Relaxed structures from a DFT study of Al on Si's site at the Si core of the basal 30° Shockley partial in SiC (P63mc)

They can include metastable forms and reference structures, such as a clean host or a free molecule. Learned potentials proposed many of the starting structures, and made any amorphous part.

The defect in the dipole's cell (AlC448Si447, charge +1), relaxed in r2SCAN:
896
Lattice="19.1785 -20.1684 -0.681 18.2296 20.1684 0.7312 0 0 12.3107" pbc="T T T"
C 20.701 -0.314 0.026
Si 11.869 0.265 0.05
Si 17.146 0.311 0.04
Si 20.812 -2.203 0.145
C 15.397 -0.33 0.093
C 17.27 -17.956 0.178
Si 20.837 -17.333 0.188
C 20.888 -15.442 0.243
C 20.895 -5.356 0.248
Si 19.103 -4.731 0.234
C 19.05 -2.835 0.166
C 24.427 -2.814 0.204
Si 15.492 -2.219 0.198
Si 26.202 -2.148 0.234
C 15.553 -15.433 0.275
Si 19.115 -14.808 0.253
C 19.141 -12.913 0.287
C 24.502 -12.928 0.312
Si 15.587 -12.285 0.321
Si 20.926 -12.291 0.289
C 15.593 -10.402 0.324
C 20.932 -10.399 0.302
Si 17.37 -9.771 0.301
Si 22.713 -9.766 0.324
C 17.362 -7.879 0.286
C 22.705 -7.865 0.319
Si 15.583 -7.26 0.3
Si 20.917 -7.247 0.287
C 15.563 -5.375 0.275
Si 13.782 -4.755 0.314
Si 24.467 -4.707 0.287
C 13.743 -2.863 0.278
Si 10.25 -2.318 0.338
C 13.807 -12.901 0.36
C 10.257 -10.388 0.427
C 26.288 -10.406 0.384
Si 12.037 -9.771 0.375
Si 28.071 -9.773 0.449
C 12.033 -7.891 0.357
Si 10.253 -7.284 0.418
Si 26.283 -7.221 0.393
C 10.249 -5.413 0.422
C 26.276 -5.309 0.363
C 28.066 -7.858 0.473
Si 8.479 -4.784 0.496
Si 29.889 -4.703 0.538
C 8.486 -2.906 0.535
C 31.668 -5.349 0.587
C 29.925 -2.799 0.595
Si 4.998 -2.222 0.647
Si 8.667 0.247 0.591
C 3.219 -2.845 0.661
Si 31.742 -2.193 0.676
C 5.073 -0.328 0.745
C 31.851 -0.294 0.822
Si 3.325 0.312 0.771
Si 35.422 0.322 0.819
Si 30.112 0.362 0.873
C 3.425 2.202 0.868
Si 7.051 2.786 0.936
Si 33.744 2.849 0.946
C 8.848 2.114 0.989
C 30.201 2.248 1.011
C 7.09 4.684 0.994
Si 5.304 5.337 0.961
Si 7.112 7.857 1.039
Si 28.474 2.958 1.147
Si 10.699 5.295 1.122
Si 32.022 5.38 1.062
C 10.69 7.21 1.123
C 28.487 4.82 1.173
Si 26.708 5.427 1.249
C 26.708 7.301 1.237
Si 12.473 7.851 1.205
Si 28.487 7.91 1.173
C 12.464 9.753 1.214
Si 24.925 10.402 1.23
C 24.928 12.282 1.224
Si 12.471 12.921 1.243
C 24.986 2.258 1.334
C 12.498 4.683 1.26
C 23.178 4.756 1.333
Si 16.077 5.35 1.332
C 16.053 7.246 1.285
C 21.382 7.267 1.314
Si 17.827 7.877 1.307
Si 23.15 7.902 1.29
C 17.818 9.766 1.293
C 23.148 9.779 1.268
Si 14.248 10.389 1.26
Si 19.596 10.4 1.294
C 14.251 12.291 1.278
C 19.603 12.293 1.299
Si 17.827 12.915 1.305
Si 23.158 12.91 1.27
C 17.851 14.805 1.333
C 23.173 14.792 1.299
Si 16.08 15.437 1.33
Si 21.409 15.431 1.334
C 14.342 2.189 1.428
C 19.707 2.215 1.442
Si 12.525 2.785 1.357
Si 17.917 2.837 1.437
Si 23.215 2.87 1.388
C 17.866 4.726 1.365
Si 21.4 5.376 1.351
C 16.13 17.334 1.385
Si 17.922 17.963 1.406
Si 25.055 0.358 1.48
C 18.001 19.859 1.482
C 18.06 -0.323 1.586
C 23.325 -0.297 1.552
Si 14.453 0.298 1.606
Si 19.804 0.32 1.552
C 19.931 -17.959 1.711
Si 18.169 -17.328 1.727
C 16.394 -2.847 1.737
C 21.723 -2.826 1.706
Si 18.149 -2.211 1.694
Si 23.489 -2.186 1.703
C 12.665 -0.352 1.698
C 18.216 -15.439 1.785
Si 16.449 -14.803 1.815
Si 21.794 -14.816 1.792
C 21.819 -12.917 1.825
Si 18.253 -12.289 1.831
Si 23.607 -12.296 1.849
C 18.26 -10.401 1.839
Si 20.039 -9.769 1.838
C 14.695 -7.879 1.848
C 20.03 -7.873 1.827
Si 18.247 -7.253 1.819
C 18.225 -5.365 1.785
C 23.577 -5.344 1.826
Si 16.44 -4.739 1.796
Si 21.778 -4.723 1.782
C 27.184 -2.739 1.833
Si 12.829 -2.234 1.81
C 16.471 -12.912 1.85
Si 12.927 -12.269 1.911
C 12.929 -10.394 1.905
C 23.609 -10.398 1.869
Si 14.704 -9.768 1.866
Si 25.393 -9.765 1.914
C 25.387 -7.852 1.922
Si 12.914 -7.264 1.884
Si 23.595 -7.238 1.864
C 12.894 -5.379 1.869
Si 11.114 -4.757 1.945
Si 27.182 -4.669 1.909
Si 9.364 -9.772 1.976
C 9.362 -7.898 1.963
Si 7.589 -7.275 2.023
Si 28.964 -7.23 2.029
C 7.597 -5.4 2.045
C 28.97 -5.322 2.044
C 11.067 -2.832 1.952
Si 5.838 -4.749 2.104
Si 32.582 -4.725 2.147
Si 7.665 -2.259 2.116
Si 29.01 -2.158 2.124
C 5.875 -2.856 2.161
C 32.632 -2.826 2.206
Si 2.347 -2.209 2.21
Si 34.433 -2.202 2.25
C 7.826 -0.367 2.194
C 2.418 -0.314 2.287
C 34.524 -0.306 2.343
Si 0.666 0.319 2.306
Si 6.026 0.287 2.274
C 29.137 -0.256 2.38
Si 32.774 0.334 2.368
C 6.125 2.174 2.442
Si 4.345 2.819 2.425
C 32.848 2.222 2.478
Si 31.101 2.871 2.546
C 4.395 4.712 2.483
Si 9.781 2.726 2.619
C 9.792 4.645 2.625
C 31.128 4.755 2.605
Si 8.001 5.307 2.558
C 8.008 7.22 2.583
C 27.587 2.378 2.699
Si 29.376 5.433 2.687
C 29.379 7.304 2.702
Si 9.793 7.847 2.651
C 9.787 9.754 2.678
Si 11.569 10.39 2.743
Si 25.83 2.935 2.834
C 25.82 4.801 2.809
Si 13.396 5.328 2.801
C 13.376 7.23 2.76
C 24.041 7.286 2.826
Si 15.154 7.865 2.812
Si 25.815 7.909 2.781
C 15.144 9.759 2.806
C 20.485 9.771 2.832
C 25.815 9.78 2.761
Si 16.925 10.394 2.829
Si 22.261 10.405 2.812
C 11.568 12.299 2.767
C 16.931 12.291 2.84
C 22.267 12.292 2.812
Si 15.152 12.914 2.826
Si 20.494 12.916 2.838
C 11.608 2.135 2.899
C 15.192 4.713 2.871
C 20.527 4.736 2.903
Si 18.744 5.362 2.897
Si 24.047 5.405 2.854
C 18.721 7.255 2.854
Si 20.492 7.886 2.851
C 15.177 14.808 2.854
C 20.515 14.802 2.867
Si 18.748 15.436 2.882
C 18.793 17.33 2.936
C 25.937 -0.286 3.014
C 17.039 2.205 2.985
C 22.357 2.23 2.951
Si 15.239 2.824 2.956
Si 20.574 2.849 2.967
C 15.406 -0.334 3.139
C 20.699 -0.314 3.115
Si 17.151 0.31 3.1
Si 22.44 0.335 3.071
Si 27.576 0.559 3.061
C 19.049 -2.835 3.248
Si 20.811 -2.203 3.226
C 17.271 -17.957 3.256
Si 20.838 -17.333 3.263
C 20.888 -15.443 3.32
Si 19.116 -14.809 3.33
C 15.563 -5.375 3.35
C 20.895 -5.356 3.328
Si 19.102 -4.731 3.314
C 13.743 -2.867 3.336
C 24.426 -2.805 3.277
Si 15.492 -2.223 3.264
Si 26.2 -2.146 3.292
Si 11.793 0.255 3.298
C 15.554 -15.433 3.353
C 13.807 -12.901 3.438
C 19.141 -12.914 3.364
C 24.5 -12.925 3.389
Si 15.587 -12.285 3.397
Si 20.926 -12.291 3.366
C 15.593 -10.402 3.398
C 20.932 -10.399 3.38
Si 17.37 -9.771 3.379
Si 22.713 -9.767 3.402
C 12.033 -7.891 3.434
C 17.362 -7.879 3.363
C 22.705 -7.865 3.399
Si 15.583 -7.26 3.378
Si 20.917 -7.247 3.366
C 26.277 -5.304 3.441
Si 13.783 -4.757 3.386
Si 24.468 -4.704 3.363
C 10.257 -10.388 3.507
C 26.288 -10.406 3.462
Si 12.037 -9.771 3.451
Si 28.07 -9.773 3.526
Si 10.253 -7.285 3.486
Si 26.283 -7.219 3.471
C 10.248 -5.415 3.493
C 28.066 -7.858 3.551
Si 8.476 -4.79 3.585
Si 29.893 -4.702 3.609
C 8.474 -2.917 3.646
Si 10.229 -2.316 3.599
C 31.67 -5.349 3.664
C 3.219 -2.844 3.732
C 29.934 -2.797 3.66
Si 4.999 -2.221 3.716
Si 31.752 -2.193 3.747
C 5.082 -0.327 3.788
Si 3.329 0.312 3.828
Si 8.594 0.262 3.84
C 31.875 -0.295 3.884
Si 35.424 0.322 3.899
Si 30.145 0.354 3.947
C 3.428 2.201 3.942
Si 7.037 2.802 4.021
Si 33.745 2.849 4.022
Si 5.3 5.341 4.04
C 8.812 2.138 4.085
C 30.203 2.247 4.085
C 7.082 4.694 4.073
Si 32.022 5.38 4.138
Si 7.111 7.857 4.117
C 10.219 -0.507 4.161
Si 28.485 2.981 4.213
C 28.491 4.832 4.241
Si 10.7 5.295 4.196
C 10.691 7.21 4.199
C 12.504 4.688 4.331
Si 26.71 5.427 4.323
C 26.709 7.3 4.314
Si 12.473 7.851 4.283
Si 28.488 7.911 4.252
C 12.465 9.753 4.292
C 23.149 9.778 4.346
Si 14.248 10.389 4.337
Si 24.926 10.402 4.307
C 24.929 12.283 4.301
Si 12.472 12.921 4.32
Si 23.158 12.91 4.346
C 25 2.254 4.413
Si 12.537 2.795 4.428
C 17.865 4.725 4.443
C 23.183 4.754 4.411
Si 16.075 5.348 4.41
Si 21.403 5.375 4.429
C 16.052 7.245 4.363
C 21.384 7.265 4.392
Si 17.827 7.876 4.385
Si 23.153 7.9 4.367
C 17.817 9.765 4.371
Si 19.596 10.4 4.371
C 14.252 12.291 4.355
C 19.603 12.293 4.377
Si 17.827 12.915 4.383
C 17.851 14.805 4.412
C 23.173 14.793 4.372
Si 16.081 15.437 4.407
Si 21.41 15.432 4.409
C 14.359 2.191 4.5
C 19.705 2.215 4.522
Si 17.914 2.835 4.515
Si 23.221 2.869 4.466
C 16.13 17.334 4.464
Si 17.923 17.963 4.485
C 23.349 -0.299 4.637
Si 19.798 0.32 4.634
Si 25.071 0.36 4.551
C 18.001 19.859 4.564
C 18.045 -0.32 4.669
Si 14.538 0.297 4.669
C 19.934 -17.961 4.788
Si 18.171 -17.329 4.805
C 16.384 -2.842 4.817
C 21.731 -2.824 4.785
Si 18.143 -2.21 4.774
Si 23.499 -2.187 4.783
C 12.848 -0.367 4.755
C 18.217 -15.44 4.863
Si 16.45 -14.803 4.893
Si 21.79 -14.812 4.871
C 16.471 -12.911 4.928
C 21.817 -12.915 4.903
Si 18.253 -12.289 4.908
Si 23.606 -12.296 4.927
C 18.259 -10.401 4.917
C 23.61 -10.398 4.947
Si 14.708 -9.775 4.944
Si 20.039 -9.769 4.916
C 14.706 -7.893 4.926
C 20.029 -7.872 4.906
Si 18.245 -7.253 4.897
Si 23.596 -7.235 4.942
C 12.928 -5.418 4.946
C 18.222 -5.364 4.864
C 23.581 -5.337 4.904
Si 16.436 -4.737 4.875
Si 21.78 -4.721 4.86
C 27.205 -2.721 4.904
Si 12.874 -2.261 4.884
Si 12.926 -12.271 4.989
C 12.928 -10.395 4.983
Si 25.393 -9.765 4.991
C 9.365 -7.89 5.041
C 25.387 -7.851 4.999
Si 12.93 -7.285 4.962
Si 11.154 -4.837 5.019
Si 27.189 -4.662 4.983
C 11.168 -3.008 5.022
Si 9.365 -9.768 5.054
Si 7.588 -7.276 5.102
Si 28.965 -7.23 5.106
C 7.589 -5.405 5.125
C 28.974 -5.32 5.119
Si 5.828 -4.755 5.182
Si 32.582 -4.726 5.225
C 5.843 -2.869 5.24
Si 7.602 -2.251 5.198
Si 29.052 -2.166 5.201
C 32.631 -2.826 5.285
Si 2.355 -2.209 5.287
Si 34.433 -2.203 5.328
C 7.614 -0.358 5.294
C 2.438 -0.314 5.363
C 34.523 -0.307 5.423
Si 0.677 0.318 5.383
Si 5.929 0.303 5.365
Si 32.774 0.332 5.449
Si 27.649 0.554 5.434
C 29.285 -0.292 5.493
C 6.101 2.188 5.522
Si 4.334 2.831 5.505
C 32.85 2.221 5.555
Si 31.106 2.871 5.622
C 4.388 4.72 5.562
Si 8.003 5.308 5.634
Si 9.8 2.739 5.687
C 9.797 4.652 5.702
C 31.128 4.754 5.683
C 8.009 7.22 5.661
Si 9.793 7.846 5.729
C 27.628 2.373 5.785
Si 29.375 5.425 5.768
C 13.374 7.228 5.839
C 29.377 7.297 5.783
C 9.787 9.753 5.755
C 25.816 9.78 5.839
Si 11.569 10.389 5.82
C 11.569 12.299 5.844
C 10.244 -0.515 5.9
Si 25.856 2.928 5.912
C 25.83 4.794 5.884
Si 13.393 5.325 5.882
Si 24.054 5.401 5.931
C 18.722 7.255 5.931
C 24.045 7.283 5.904
Si 15.153 7.864 5.889
Si 20.493 7.886 5.928
Si 25.818 7.908 5.859
C 15.143 9.758 5.883
C 20.486 9.771 5.909
Si 16.925 10.394 5.906
Si 22.262 10.405 5.889
C 16.931 12.291 5.917
C 22.268 12.292 5.889
Si 15.152 12.914 5.903
Si 20.495 12.916 5.916
C 15.177 14.807 5.931
C 20.517 14.803 5.944
C 11.638 2.154 5.958
C 22.362 2.229 6.027
Si 15.235 2.823 6.037
Si 20.576 2.849 6.044
C 15.19 4.712 5.952
C 20.53 4.736 5.98
Si 18.745 5.361 5.974
Si 18.75 15.436 5.96
C 18.797 17.331 6.014
C 26.078 -0.244 6.125
C 17.037 2.206 6.067
C 15.397 -0.33 6.25
C 20.714 -0.312 6.193
Si 11.869 0.265 6.205
Si 17.146 0.312 6.198
Si 22.458 0.338 6.152
C 17.272 -17.957 6.333
Si 20.836 -17.333 6.343
C 19.054 -2.834 6.324
Si 20.818 -2.201 6.304
C 15.555 -15.433 6.431
C 20.887 -15.443 6.399
Si 19.115 -14.808 6.408
C 19.141 -12.914 6.442
Si 20.926 -12.291 6.444
C 17.362 -7.879 6.442
Si 20.917 -7.246 6.443
C 15.562 -5.375 6.431
C 20.897 -5.354 6.406
Si 19.104 -4.73 6.391
Si 24.478 -4.696 6.439
C 13.743 -2.862 6.434
C 24.452 -2.788 6.353
Si 15.491 -2.219 6.354
Si 26.238 -2.132 6.375
C 13.807 -12.902 6.516
C 24.502 -12.928 6.467
Si 15.588 -12.285 6.476
C 15.593 -10.403 6.479
C 20.932 -10.399 6.458
C 26.288 -10.406 6.539
Si 12.037 -9.772 6.531
Si 17.37 -9.771 6.457
Si 22.714 -9.765 6.48
C 12.033 -7.892 6.512
C 22.705 -7.863 6.476
Si 15.582 -7.26 6.456
Si 26.285 -7.218 6.546
C 26.282 -5.302 6.515
Si 13.782 -4.755 6.469
Si 10.249 -2.318 6.493
C 10.257 -10.389 6.584
Si 28.071 -9.773 6.603
C 28.067 -7.858 6.627
Si 10.253 -7.284 6.574
C 10.249 -5.413 6.578
C 31.673 -5.353 6.742
Si 8.479 -4.784 6.651
Si 29.895 -4.711 6.69
C 8.486 -2.906 6.69
C 29.939 -2.81 6.745
Si 8.667 0.247 6.746
C 3.218 -2.845 6.816
Si 4.998 -2.221 6.803
Si 31.757 -2.194 6.831
C 5.073 -0.328 6.901
Si 3.325 0.312 6.927
C 31.882 -0.297 6.979
Si 35.427 0.321 6.975
Si 30.153 0.359 7.017
C 3.425 2.202 7.023
C 8.848 2.114 7.144
Si 7.051 2.786 7.091
Si 33.747 2.849 7.1
C 7.09 4.684 7.149
Si 5.304 5.336 7.116
C 30.222 2.242 7.169
Si 32.024 5.38 7.216
Si 7.112 7.857 7.194
Si 28.507 2.946 7.288
C 28.49 4.805 7.325
Si 10.698 5.295 7.277
C 10.69 7.21 7.278
Si 28.488 7.91 7.33
C 12.498 4.683 7.415
Si 26.713 5.418 7.403
C 16.053 7.246 7.44
C 26.711 7.294 7.392
Si 12.473 7.851 7.361
Si 23.154 7.898 7.445
C 12.465 9.753 7.369
C 17.818 9.765 7.448
C 23.15 9.776 7.424
Si 14.249 10.388 7.415
Si 19.596 10.4 7.449
Si 24.926 10.401 7.385
C 14.253 12.29 7.433
C 24.928 12.281 7.379
Si 12.473 12.918 7.397
Si 23.158 12.91 7.425
C 25.006 2.269 7.488
Si 12.524 2.785 7.512
Si 23.22 2.872 7.543
C 17.867 4.726 7.52
C 23.185 4.755 7.488
Si 16.077 5.35 7.487
Si 21.403 5.375 7.506
C 21.385 7.265 7.47
Si 17.828 7.876 7.462
C 19.603 12.293 7.454
Si 17.827 12.915 7.461
C 17.852 14.805 7.489
C 23.173 14.792 7.455
Si 16.081 15.437 7.485
Si 21.409 15.431 7.489
C 16.131 17.333 7.541
Si 25.122 0.394 7.615
C 14.341 2.189 7.583
C 19.708 2.216 7.597
Si 17.917 2.838 7.592
Si 17.923 17.963 7.562
C 18.004 19.858 7.638
C 18.062 -0.321 7.743
C 23.395 -0.291 7.713
Si 19.808 0.321 7.71
Si 14.452 0.298 7.762
C 19.931 -17.96 7.867
Si 18.17 -17.328 7.884
C 18.216 -15.439 7.941
Si 21.794 -14.816 7.948
C 18.225 -5.364 7.941
Si 21.784 -4.718 7.937
C 16.395 -2.846 7.893
C 21.742 -2.818 7.861
Si 18.15 -2.21 7.85
Si 23.516 -2.183 7.86
C 12.664 -0.352 7.853
Si 16.45 -14.803 7.971
C 16.472 -12.912 8.006
C 21.819 -12.917 7.981
Si 18.253 -12.289 7.986
Si 23.607 -12.296 8.004
C 18.26 -10.402 7.994
C 23.61 -10.398 8.024
Si 14.703 -9.77 8.021
Si 20.039 -9.769 7.994
C 14.694 -7.88 8.003
C 20.03 -7.872 7.983
Si 12.913 -7.265 8.04
Si 18.247 -7.253 7.974
Si 23.598 -7.233 8.018
C 12.894 -5.379 8.024
C 23.585 -5.333 7.979
Si 16.441 -4.739 7.952
C 27.199 -2.735 7.988
Si 12.828 -2.234 7.966
Si 12.926 -12.272 8.066
C 12.928 -10.397 8.061
Si 9.364 -9.772 8.132
Si 25.394 -9.764 8.068
C 9.362 -7.898 8.118
C 25.388 -7.85 8.076
Si 11.113 -4.757 8.1
Si 27.187 -4.672 8.063
C 11.067 -2.832 8.107
Si 7.589 -7.275 8.178
Si 28.965 -7.233 8.184
C 7.597 -5.4 8.2
C 28.973 -5.325 8.197
Si 5.838 -4.749 8.259
Si 32.583 -4.727 8.304
C 5.875 -2.856 8.316
Si 7.665 -2.259 8.271
Si 29.03 -2.184 8.268
C 7.826 -0.367 8.35
C 32.635 -2.829 8.364
Si 2.347 -2.209 8.366
Si 34.436 -2.203 8.407
C 2.418 -0.314 8.443
Si 6.025 0.287 8.43
C 29.186 -0.28 8.502
C 34.532 -0.307 8.502
Si 0.667 0.318 8.463
Si 32.786 0.333 8.524
C 6.125 2.174 8.597
C 32.855 2.222 8.635
Si 4.345 2.819 8.58
C 4.395 4.712 8.639
Si 31.113 2.873 8.704
Si 8.001 5.307 8.713
C 8.008 7.22 8.738
Si 27.631 0.539 8.847
Si 9.781 2.726 8.775
C 9.792 4.645 8.78
C 31.13 4.755 8.761
Si 29.376 5.423 8.844
Si 9.793 7.847 8.807
C 9.787 9.754 8.833
C 27.606 2.336 8.857
C 13.376 7.23 8.915
C 29.378 7.296 8.857
Si 25.818 7.906 8.937
C 25.815 9.777 8.916
Si 11.57 10.389 8.898
C 11.569 12.298 8.922
Si 25.831 2.928 9.006
C 15.192 4.713 9.026
C 25.829 4.79 8.966
Si 13.395 5.328 8.956
Si 24.051 5.401 9.011
C 18.722 7.255 9.009
C 24.044 7.282 8.982
Si 15.154 7.865 8.967
Si 20.493 7.886 9.006
C 15.144 9.759 8.961
C 20.485 9.771 8.987
Si 16.925 10.394 8.984
Si 22.261 10.404 8.967
C 16.931 12.291 8.995
C 22.267 12.291 8.966
Si 15.153 12.913 8.981
Si 20.494 12.915 8.993
C 15.178 14.807 9.009
C 20.515 14.802 9.022
Si 18.748 15.435 9.038
C 11.608 2.135 9.054
C 17.038 2.206 9.139
C 22.363 2.231 9.103
Si 15.239 2.824 9.111
Si 20.576 2.849 9.121
C 20.529 4.736 9.057
Si 18.745 5.362 9.051
C 18.793 17.33 9.093
Si 22.463 0.339 9.227
C 15.405 -0.334 9.293
C 20.716 -0.311 9.264
C 26.069 -0.262 9.254
Si 17.149 0.311 9.254
C 17.272 -17.957 9.414
Si 20.838 -17.333 9.419
C 19.055 -2.833 9.402
C 24.451 -2.792 9.436
Si 15.491 -2.222 9.418
Si 20.819 -2.2 9.38
C 15.554 -15.433 9.51
C 20.888 -15.443 9.476
Si 19.116 -14.809 9.485
C 19.141 -12.914 9.52
C 24.5 -12.925 9.545
Si 20.927 -12.291 9.521
C 20.932 -10.399 9.535
Si 17.37 -9.771 9.534
C 17.362 -7.879 9.518
Si 15.583 -7.26 9.533
Si 20.918 -7.246 9.52
C 15.563 -5.376 9.505
C 20.897 -5.353 9.481
Si 13.783 -4.757 9.542
Si 19.105 -4.729 9.468
Si 24.477 -4.7 9.519
C 13.743 -2.867 9.491
Si 26.239 -2.163 9.475
Si 11.793 0.255 9.454
C 13.807 -12.902 9.594
Si 15.587 -12.285 9.553
C 15.593 -10.403 9.554
C 26.288 -10.406 9.616
Si 12.037 -9.772 9.607
Si 22.714 -9.766 9.556
C 12.033 -7.892 9.59
C 22.706 -7.864 9.552
Si 10.253 -7.285 9.642
Si 26.284 -7.22 9.626
C 10.248 -5.415 9.648
C 26.282 -5.305 9.595
C 10.257 -10.39 9.661
Si 28.071 -9.773 9.682
C 28.067 -7.859 9.706
Si 8.476 -4.79 9.74
C 31.67 -5.351 9.82
Si 29.892 -4.708 9.765
C 8.474 -2.917 9.801
C 29.932 -2.804 9.813
Si 10.229 -2.316 9.754
C 3.219 -2.844 9.887
Si 4.999 -2.221 9.872
Si 31.749 -2.194 9.902
C 5.082 -0.327 9.944
C 31.868 -0.295 10.03
Si 3.329 0.311 9.984
Si 8.594 0.262 9.996
Si 35.424 0.321 10.058
Si 30.141 0.368 10.11
C 3.428 2.201 10.098
C 8.812 2.138 10.24
C 30.211 2.249 10.24
Si 7.036 2.802 10.176
Si 33.747 2.849 10.181
C 7.082 4.694 10.228
Si 5.3 5.341 10.195
C 10.219 -0.507 10.316
Si 32.023 5.38 10.295
Si 7.112 7.857 10.272
Si 28.492 2.951 10.401
C 28.485 4.809 10.39
Si 10.7 5.295 10.351
C 10.691 7.21 10.354
Si 12.473 7.85 10.438
Si 28.487 7.909 10.407
C 12.465 9.752 10.447
C 12.504 4.688 10.486
Si 26.708 5.423 10.486
C 16.052 7.245 10.518
C 21.384 7.266 10.547
C 26.709 7.297 10.47
Si 17.827 7.876 10.54
Si 23.152 7.901 10.522
C 17.817 9.765 10.526
C 23.149 9.778 10.5
Si 14.248 10.388 10.493
Si 19.596 10.4 10.527
Si 24.926 10.402 10.462
C 14.252 12.291 10.511
C 19.602 12.293 10.532
C 24.929 12.282 10.456
Si 12.472 12.919 10.476
Si 17.827 12.915 10.539
Si 23.158 12.91 10.501
C 23.173 14.793 10.527
C 24.996 2.261 10.575
Si 12.537 2.795 10.584
Si 23.216 2.872 10.624
C 17.865 4.725 10.598
C 23.181 4.756 10.566
Si 16.075 5.348 10.565
Si 21.401 5.376 10.584
C 17.851 14.805 10.567
Si 16.081 15.437 10.564
Si 21.41 15.432 10.564
C 16.13 17.333 10.622
Si 17.923 17.963 10.642
C 14.358 2.191 10.655
C 19.705 2.215 10.674
Si 17.914 2.836 10.669
C 18.001 19.858 10.722
C 18.044 -0.32 10.819
C 23.364 -0.296 10.782
Si 14.537 0.297 10.824
Si 19.798 0.32 10.783
Si 25.09 0.374 10.755
C 19.935 -17.96 10.945
C 21.734 -2.823 10.937
Si 18.143 -2.21 10.926
Si 23.503 -2.187 10.942
C 12.848 -0.367 10.91
Si 18.172 -17.328 10.961
C 18.217 -15.439 11.019
Si 16.45 -14.802 11.049
Si 21.791 -14.812 11.026
C 18.222 -5.364 11.017
Si 16.436 -4.737 11.03
Si 21.782 -4.721 11.014
C 16.384 -2.842 10.971
Si 12.874 -2.261 11.039
C 16.471 -12.911 11.083
C 21.817 -12.915 11.059
Si 12.925 -12.272 11.144
Si 18.253 -12.289 11.064
Si 23.606 -12.296 11.082
C 12.928 -10.396 11.138
C 18.259 -10.401 11.072
C 23.609 -10.398 11.102
Si 14.708 -9.776 11.099
Si 20.039 -9.769 11.071
Si 25.393 -9.765 11.146
C 14.705 -7.893 11.081
C 20.029 -7.872 11.059
Si 12.93 -7.285 11.117
Si 18.246 -7.253 11.051
Si 23.596 -7.237 11.095
C 12.928 -5.418 11.102
C 23.581 -5.34 11.055
Si 27.186 -4.67 11.146
C 27.197 -2.736 11.075
Si 9.365 -9.768 11.209
C 9.365 -7.89 11.196
C 25.387 -7.852 11.153
Si 11.154 -4.837 11.174
C 11.168 -3.008 11.177
Si 7.588 -7.276 11.257
Si 28.965 -7.23 11.262
C 7.589 -5.405 11.281
C 28.973 -5.321 11.277
Si 5.828 -4.755 11.337
Si 32.579 -4.724 11.381
C 5.843 -2.87 11.396
C 32.625 -2.824 11.442
Si 7.602 -2.251 11.353
Si 2.355 -2.209 11.443
Si 29.04 -2.167 11.35
C 7.614 -0.358 11.45
Si 34.429 -2.203 11.485
C 2.438 -0.314 11.519
Si 0.677 0.318 11.539
Si 5.929 0.303 11.521
C 29.254 -0.304 11.575
C 34.513 -0.306 11.579
Si 32.76 0.332 11.605
C 6.101 2.188 11.677
C 32.846 2.22 11.712
Si 4.334 2.831 11.66
C 4.388 4.72 11.717
Si 9.8 2.739 11.842
Si 31.103 2.872 11.785
C 31.126 4.754 11.839
Si 8.003 5.308 11.79
C 8.009 7.22 11.816
C 27.599 2.417 11.941
C 9.798 4.652 11.857
Si 29.37 5.42 11.923
C 29.376 7.294 11.934
Si 9.793 7.846 11.884
C 9.787 9.753 11.911
Al 27.615 0.524 12.033
C 25.816 4.806 12.044
Si 13.393 5.325 12.037
C 13.374 7.228 11.994
Si 15.153 7.864 12.045
Si 25.816 7.909 12.015
C 15.143 9.758 12.039
C 25.816 9.781 11.993
Si 11.569 10.389 11.976
Si 22.261 10.405 12.044
C 11.569 12.299 12
C 22.268 12.293 12.044
C 10.245 -0.515 12.056
C 11.639 2.154 12.114
Si 25.841 2.939 12.082
C 15.19 4.712 12.107
C 20.527 4.737 12.135
Si 18.744 5.362 12.129
Si 24.046 5.408 12.089
C 18.721 7.256 12.086
C 24.04 7.289 12.06
Si 20.492 7.887 12.083
C 20.486 9.772 12.064
Si 16.925 10.394 12.062
C 16.93 12.291 12.073
Si 15.152 12.914 12.059
Si 20.495 12.916 12.071
C 15.175 14.808 12.087
C 20.517 14.803 12.1
Si 18.75 15.436 12.115
C 17.037 2.206 12.221
C 22.355 2.229 12.18
Si 15.236 2.823 12.192
Si 20.573 2.849 12.198
C 18.797 17.331 12.17
C 25.944 -0.3 12.318
Si 22.443 0.334 12.302
